Relaxed surfaces of Na5SbWSe8 (P-4)

Miller indices refer to the conventional cell with roughly a = 7.3 Å, c = 7.7 Å. A slab's termination, or an adsorbate's site, needn't be the most stable one. Unless it was free, the lattice is the bulk crystal's, which may come from another functional.

A (100) slab (10 Na, 2 Sb, 16 Se and 2 W atoms), relaxed in r2SCAN+rVV10 with the first 11 atoms held:
30
Lattice="7.3411 0 0 0 7.4806 0 0 0 28.8596" pbc="T T F"
Na 0 0 12.563
Na 3.671 0.435 12.563
Sb 0 3.74 12.563
Na 3.671 4.074 12.563
Se 1.546 2.296 13.875
Se 6.029 5.185 14.108
Se 2.475 6.143 14.751
Se 5.153 1.338 15.038
W 3.671 0 16.233
Na 0 3.406 16.233
Na 0 7.046 16.233
Se 2.557 6.093 7.45
Se 5.337 1.164 7.576
W 3.773 7.464 8.83
Na 7.297 3.22 9.022
Na 0.107 7.086 8.984
Se 2.299 1.437 9.944
Se 4.908 6.147 10.401
Se 1.316 5.148 10.983
Se 5.785 2.268 11.296
Se 2.186 1.346 17.416
Se 4.863 6.117 17.689
Se 1.27 5.207 18.52
Se 5.888 2.139 18.703
Na 3.676 3.912 19.624
Na 3.616 0.387 19.788
Sb 7.317 3.696 20.059
Na 7.319 7.415 20.122
Se 1.635 2.279 21.266
Se 5.848 5.138 21.423

A (210) slab (40 Na, 8 Sb, 64 Se and 8 W atoms), relaxed in r2SCAN+rVV10 with the first 42 atoms held:
120
Lattice="14.9611 0 0 0 16.4152 0 0 0 27.9522" pbc="T T F"
Se 6.143 8.614 12.116
Se 13.623 8.614 12.116
Na 0 3.283 12.335
Sb 3.74 3.283 12.335
Na 7.481 3.283 12.335
Sb 11.221 3.283 12.335
Na 3.406 11.491 12.335
Na 7.046 11.491 12.335
Na 10.887 11.491 12.335
Na 14.526 11.491 12.335
Se 6.143 14.367 12.553
Se 13.623 14.367 12.553
Se 5.185 5.148 13.13
Se 12.665 5.148 13.13
Se 1.338 6.347 13.57
Se 8.818 6.347 13.57
Se 2.296 13.928 13.753
Se 9.777 13.928 13.753
Na 0.435 0 13.976
Na 4.074 0 13.976
Na 7.915 0 13.976
Na 11.555 0 13.976
W 0 8.208 13.976
W 7.481 8.208 13.976
Se 2.296 2.487 14.199
Se 9.777 2.487 14.199
Se 1.338 10.068 14.382
Se 8.818 10.068 14.382
Se 5.185 11.267 14.822
Se 12.665 11.267 14.822
Se 6.143 2.048 15.399
Se 13.623 2.048 15.399
Na 3.406 4.925 15.618
Na 7.046 4.925 15.618
Na 10.887 4.925 15.618
Na 14.526 4.925 15.618
Na 0 13.132 15.618
Sb 3.74 13.132 15.618
Na 7.481 13.132 15.618
Sb 11.221 13.132 15.618
Se 6.143 7.801 15.836
Se 13.623 7.801 15.836
Se 4.7 7.766 7.592
Na 1.674 15.064 7.636
Se 0.781 6.958 7.712
Se 3.298 0.862 7.87
Na 3.699 3.625 8.068
Se 6.7 6.565 8.085
Se 11.752 7.32 8.067
W 13.705 6.045 8.162
Se 13.584 3.777 8.504
Na 6.105 1.13 8.579
Sb 10.967 10.009 8.726
Sb 3.463 9.823 8.807
Se 5.888 14.539 8.773
Na 0.869 1.853 8.911
Se 13.789 15.573 8.856
Se 8.989 16.228 8.871
Na 11.299 1.739 9.13
Na 14.754 9.349 9.246
Na 7.153 9.498 9.241
Se 6.137 4.645 9.34
Se 5.128 11.387 9.804
Se 12.768 11.364 9.755
Se 1.434 13.164 10.128
Se 8.813 12.788 10.3
Na 3.775 15.685 10.315
Se 9.766 4.044 10.463
Se 2.2 4.182 10.529
W 7.384 14.592 10.508
Se 9.683 9.085 10.688
W 0.021 14.927 10.728
Na 0.418 6.517 10.836
Na 7.933 6.456 10.826
Na 4.09 6.618 10.775
Se 2.256 8.994 10.864
Na 11.476 6.697 11.003
Se 8.395 0.358 11.072
Se 1.343 0.337 11.34
Se 12.68 1.422 11.618
Se 5.308 1.504 11.579
Se 5.199 14.993 16.334
Se 12.789 14.911 16.374
Se 8.824 16.078 16.613
Na 3.995 9.718 16.949
Se 0.914 16.057 16.881
Se 9.736 7.421 17.088
Na 7.898 9.899 17.116
Na 0.452 9.959 17.126
W 7.501 1.488 17.224
Na 11.57 9.797 17.177
Se 2.202 7.331 17.265
W 14.865 1.823 17.444
Se 9.681 12.233 17.423
Se 2.285 12.371 17.489
Na 11.256 0.73 17.637
Se 1.333 3.627 17.652
Se 8.915 3.251 17.824
Se 12.608 5.028 18.148
Se 5.288 5.052 18.197
Se 13.617 11.771 18.613
Na 14.633 6.917 18.712
Na 7.274 7.066 18.706
Na 3.818 14.676 18.822
Na 8.35 14.562 19.041
Se 1.509 0.187 19.081
Se 6.308 0.842 19.096
Sb 10.943 6.592 19.146
Se 13.369 1.876 19.179
Sb 3.487 6.406 19.226
Se 6.104 12.639 19.448
Na 13.586 15.286 19.373
W 6.225 10.37 19.79
Se 4.271 9.096 19.885
Se 14.18 9.85 19.868
Na 11.18 12.79 19.885
Se 10.778 15.554 20.082
Se 8.262 9.457 20.24
Na 9.154 1.352 20.316
Se 12.181 8.649 20.36

A (100) slab (20 Na, 4 Sb, 32 Se and 4 W atoms), relaxed in r2SCAN+rVV10 with the first 24 atoms held:
60
Lattice="7.4806 0 0 0 14.6822 0 0 0 29.5022" pbc="T T F"
Se 2.296 1.546 11.893
Se 2.296 8.887 11.893
Na 0 0 13.205
Sb 3.74 0 13.205
Na 0.435 3.671 13.205
Na 4.074 3.671 13.205
Na 0 7.341 13.205
Sb 3.74 7.341 13.205
Na 0.435 11.012 13.205
Na 4.074 11.012 13.205
Se 2.296 5.795 14.518
Se 2.296 13.137 14.518
Se 5.185 1.312 14.751
Se 5.185 8.653 14.751
Se 6.143 4.866 15.394
Se 6.143 12.207 15.394
Se 1.338 2.188 15.681
Se 1.338 9.529 15.681
Na 3.406 0 16.876
Na 7.046 0 16.876
W 0 3.671 16.876
Na 3.406 7.341 16.876
Na 7.046 7.341 16.876
W 0 11.012 16.876
Se 0.444 9.073 7.632
Se 6.187 12.333 8.071
Se 1.17 1.977 8.208
Se 6.313 4.948 8.183
Se 2.291 10.427 8.195
W 0.123 11.031 9.298
W 0.084 3.566 9.52
Na 3.254 0.059 9.64
Na 7.115 0.006 9.737
Na 4.011 8.293 9.681
Na 0.114 7.149 9.808
Se 1.641 4.862 10.685
Se 1.396 12.527 10.656
Se 6.327 9.783 10.856
Se 6.139 2.475 11.044
Se 5.201 6.103 11.611
Se 5.187 13.348 11.668
Se 1.359 12.529 18.007
Se 1.36 5.139 18.059
Se 6.104 2.48 18.314
Se 6.178 9.805 18.392
Se 5.307 13.511 19.059
Se 5.168 6.154 19.22
Se 2.161 1.424 19.318
Se 2.233 8.741 19.426
Na 3.733 11.181 19.362
Na 3.877 3.723 20.164
Na 0.188 7.002 20.341
Na 0.627 10.99 20.388
Na 0.314 3.605 20.452
Sb 3.773 0.041 20.646
Na 0.023 14.648 20.79
Sb 3.734 7.34 21.012
Se 2.153 5.491 21.788
Se 2.428 12.968 21.793
Se 5.208 1.485 22.033

A (101) slab (20 Na, 4 Sb, 32 Se and 4 W atoms), relaxed in r2SCAN+rVV10 with the first 14 atoms held:
60
Lattice="10.481 0 0 0 14.6822 0 0 0 25.2991" pbc="T T F"
Se 8.028 5.153 11.82
Se 8.028 12.494 11.82
Se 2.618 1.312 12.145
Se 2.618 8.653 12.145
Na 10.341 0 12.416
Na 10.341 7.341 12.416
Na 5.339 0 12.65
Na 5.339 7.341 12.65
Na 5.649 3.671 12.954
Na 5.649 11.012 12.954
Se 7.897 1.546 13.321
Se 2.851 4.866 13.274
Se 7.897 8.887 13.321
Se 2.851 12.207 13.274
Na 10.376 0.06 7.98
Se 7.94 4.812 8.013
Na 0.41 10.809 8.044
Se 8.229 12.323 7.997
Se 2.405 1.646 8.076
Na 0.314 3.862 8.1
Se 2.744 9.143 8.124
Na 7.485 7.344 9.634
Na 7.344 0.015 9.834
Sb 2.727 7.465 9.936
Se 4.804 13.397 9.949
Sb 2.739 0.067 9.993
W 7.824 3.674 10.024
Se 0.777 5.918 9.957
Se 4.782 6.071 9.986
Se 5.933 9.953 10.007
W 7.954 11.082 9.984
Se 0.877 13.086 10.005
Se 9.529 2.051 10.054
Se 5.79 2.567 10.153
Se 9.62 9.476 10.187
Na 2.874 3.772 10.42
Na 3.013 11.031 10.411
Na 2.487 7.406 14.765
Na 2.307 0.092 15.012
Se 10.087 5.991 15.039
Se 10.184 13.419 15.068
Se 6.116 5.717 15.161
Sb 8.01 7.325 15.231
Se 6.222 13.052 15.169
Sb 8.092 0.03 15.297
W 2.831 11.078 15.326
W 2.748 3.865 15.384
Se 4.62 9.578 15.439
Na 8.518 11.002 15.413
Se 0.811 2.657 15.544
Na 8.328 3.592 15.473
Se 0.885 9.812 15.548
Se 4.509 2.346 15.568
Se 2.785 5.524 17.084
Se 2.945 12.597 17.067
Na 5.237 7.311 17.349
Na 5.26 14.647 17.328
Se 7.836 1.326 17.375
Na 0.255 7.445 17.413
Se 7.973 8.523 17.413

A (001) slab (10 Na, 2 Sb, 16 Se and 2 W atoms), relaxed in r2SCAN+rVV10 with the first 11 atoms held:
30
Lattice="7.3411 0 0 0 7.3411 0 0 0 28.823" pbc="T T F"
Na 3.671 0 12.154
Sb 0 0 12.488
Na 0 3.671 12.822
Se 5.795 1.312 13.932
Se 1.546 6.029 13.932
Se 2.188 2.475 14.891
Se 5.153 4.866 14.891
Na 3.671 0 15.794
Na 0 0 16.228
W 3.671 3.671 16.228
Na 0 3.671 16.663
Se 2.188 2.418 7.15
Se 5.153 4.923 7.15
Na 3.671 0 8.295
W 3.671 3.671 8.446
Na 0 0 8.981
Na 0 3.671 9.145
Se 4.906 2.19 9.78
Se 2.435 5.151 9.78
Se 1.325 1.543 10.995
Se 6.016 5.799 10.995
Se 4.869 2.19 17.545
Se 2.472 5.151 17.545
Se 1.343 1.51 18.452
Se 5.998 5.831 18.452
Na 3.671 0 19.812
Sb 0 0 19.948
Na 0 3.671 20.274
Se 5.802 1.383 21.271
Se 1.539 5.958 21.271

A (110) slab (15 Na, 3 Sb, 24 Se and 3 W atoms), relaxed in r2SCAN+rVV10 with the first 23 atoms held:
45
Lattice="7.4806 0 0 0 10.3819 0 0 0 30.3929" pbc="T T F"
Se 6.143 0.203 11.899
Se 2.296 5.026 12.026
Na 0.435 2.595 12.601
Na 4.074 2.595 12.601
Na 3.406 7.786 12.601
Na 7.046 7.786 12.601
Se 2.296 0.165 13.176
Se 6.143 4.988 13.303
Se 1.338 7.084 14.994
Se 5.185 8.361 15.031
Na 0 0 15.196
Sb 3.74 0 15.196
W 0 5.191 15.196
Se 5.185 2.021 15.361
Se 1.338 3.298 15.399
Se 6.143 5.394 17.09
Se 2.296 10.217 17.217
Na 3.406 2.595 17.792
Na 7.046 2.595 17.792
Na 0.435 7.786 17.792
Na 4.074 7.786 17.792
Se 2.296 5.356 18.367
Se 6.143 10.179 18.494
Se 2.644 5.242 7.944
Na 3.765 2.28 8.118
Se 5.813 10.318 8.086
Na 3.553 8.187 8.257
Se 1.247 1.821 9.657
Na 0.206 5.363 9.774
W 7.302 0.009 9.887
Se 1.133 8.461 9.969
Se 5.506 3.318 10.058
Sb 3.87 5.176 10.104
Se 5.208 7.254 10.322
Na 7.239 5.192 19.979
Se 1.285 2.042 20.075
W 0.104 0.048 20.314
Se 1.646 8.711 20.349
Se 4.964 3.218 20.462
Sb 3.505 5.246 20.561
Se 5.061 7.184 20.685
Se 6.395 0.049 22.315
Na 7.278 2.858 22.384
Se 1.715 5.205 22.358
Na 7.452 7.636 22.428

A (201) slab (20 Na, 4 Sb, 32 Se and 4 W atoms), relaxed in r2SCAN+rVV10 with the first 29 atoms held:
60
Lattice="7.3411 0 0 0 16.6651 0 0 0 29.8301" pbc="T T F"
Se 1.312 8.817 11.768
Se 2.475 1.317 12.247
Na 0 14.872 12.372
Sb 0 6.84 12.519
Se 2.188 12.489 12.534
Na 3.671 7.14 12.667
Se 1.546 4.965 13.061
Se 5.153 3.593 13.683
Na 0 1.475 13.976
Se 5.795 12.837 14
W 3.671 1.865 14.167
Na 0 10.198 14.167
Na 3.671 10.588 14.359
Se 6.029 7.455 14.543
Se 4.866 0.011 14.908
Se 1.312 15.533 15.063
Se 2.475 8.032 15.542
Na 0 4.923 15.668
Se 2.188 2.539 15.83
Sb 0 13.555 15.815
Na 3.671 13.855 15.962
Se 1.546 11.681 16.357
Se 5.153 10.308 16.978
Se 5.795 2.887 17.296
Na 0 8.19 17.271
Na 0 0.248 17.462
W 3.671 8.581 17.462
Na 3.671 0.638 17.654
Se 6.029 14.171 17.838
Se 5.859 16.17 7.399
Na 3.698 14.242 8.147
Na 7.276 13.686 8.221
Se 1.428 2.376 8.449
Se 2.278 11.59 8.823
Sb 0.069 0.445 9.142
Na 3.671 0.668 9.507
Se 1.605 15.243 9.819
Se 5.268 13.453 10.403
Se 5.75 6.099 10.715
W 3.563 11.86 10.773
Na 0.052 3.633 10.874
Na 7.259 11.158 10.857
Se 6.025 1.021 11.124
Na 3.704 3.917 11.256
Se 4.607 9.885 11.331
Se 1.315 5.547 18.221
Se 4.87 6.765 18.193
Na 7.234 11.541 18.789
Se 2.44 14.732 18.768
Sb 7.331 3.661 19.114
Se 2.19 9.261 19.105
Na 3.716 4.076 19.234
Se 1.615 1.793 19.556
Se 5.093 0.282 20.4
Na 7.296 14.935 20.516
W 3.621 15.16 20.748
Se 6.052 4.051 21.171
Se 4.837 13.294 21.326
Na 0.092 1.6 21.963
Se 2.09 15.668 22.425

A (102) slab (20 Na, 4 Sb, 32 Se and 4 W atoms), relaxed in r2SCAN+rVV10 with the first 30 atoms held:
60
Lattice="7.3411 0 0 0 16.4781 0 0 0 30.3378" pbc="T T F"
Se 4.866 8.134 12.088
Na 0 9.865 12.22
Na 0 1.672 12.31
Se 5.795 15.545 12.391
W 3.671 10.062 12.608
Se 6.029 4.372 12.93
Se 5.153 11.735 13.257
Se 1.546 13.206 13.583
Se 2.475 4.235 14.075
Na 0 6.792 14.274
Se 2.188 9.605 14.342
Sb 0 15.031 14.274
Na 3.671 15.183 14.572
Na 3.671 6.989 14.661
Se 1.312 0.586 14.859
Se 4.866 1.593 15.421
Na 0 3.324 15.553
Na 0 11.609 15.643
Se 5.795 9.003 15.724
W 3.671 3.521 15.94
Se 6.029 14.309 16.262
Se 5.153 5.194 16.59
Se 1.546 6.665 16.916
Se 2.475 14.172 17.408
Na 0 0.251 17.607
Sb 0 8.49 17.607
Se 2.188 3.064 17.675
Na 3.671 8.642 17.904
Na 3.671 0.448 17.994
Se 1.312 10.523 18.192
Se 2.113 0.771 7.339
Na 7.152 2.983 8.185
Na 3.544 3.513 8.426
Se 4.564 14.431 8.49
Se 5.7 5.406 8.962
Na 7.094 15.999 9.062
W 3.449 16.391 9.071
Se 5.064 1.49 9.729
Se 1.528 3.321 10.363
Se 2.451 10.807 10.741
Sb 7.257 5.172 10.93
Se 2.053 15.935 10.877
Se 1.263 7.171 11.418
Na 7.195 13.187 11.368
Na 3.622 13.5 11.412
Na 3.611 5.295 11.486
Se 4.812 11.515 18.726
Se 5.914 2.531 19.013
Na 0.038 13.05 18.961
Na 0.069 5.167 19.162
W 3.698 13.448 19.272
Se 5.965 7.666 19.464
Se 5.291 15.068 19.87
Se 1.679 0.214 20.172
Sb 0.133 2.041 20.925
Se 2.252 13.016 21.029
Na 3.808 2.163 21.225
Se 1.49 4.019 21.441
Na 0.132 15.166 22.03
Se 6.136 1.161 22.797
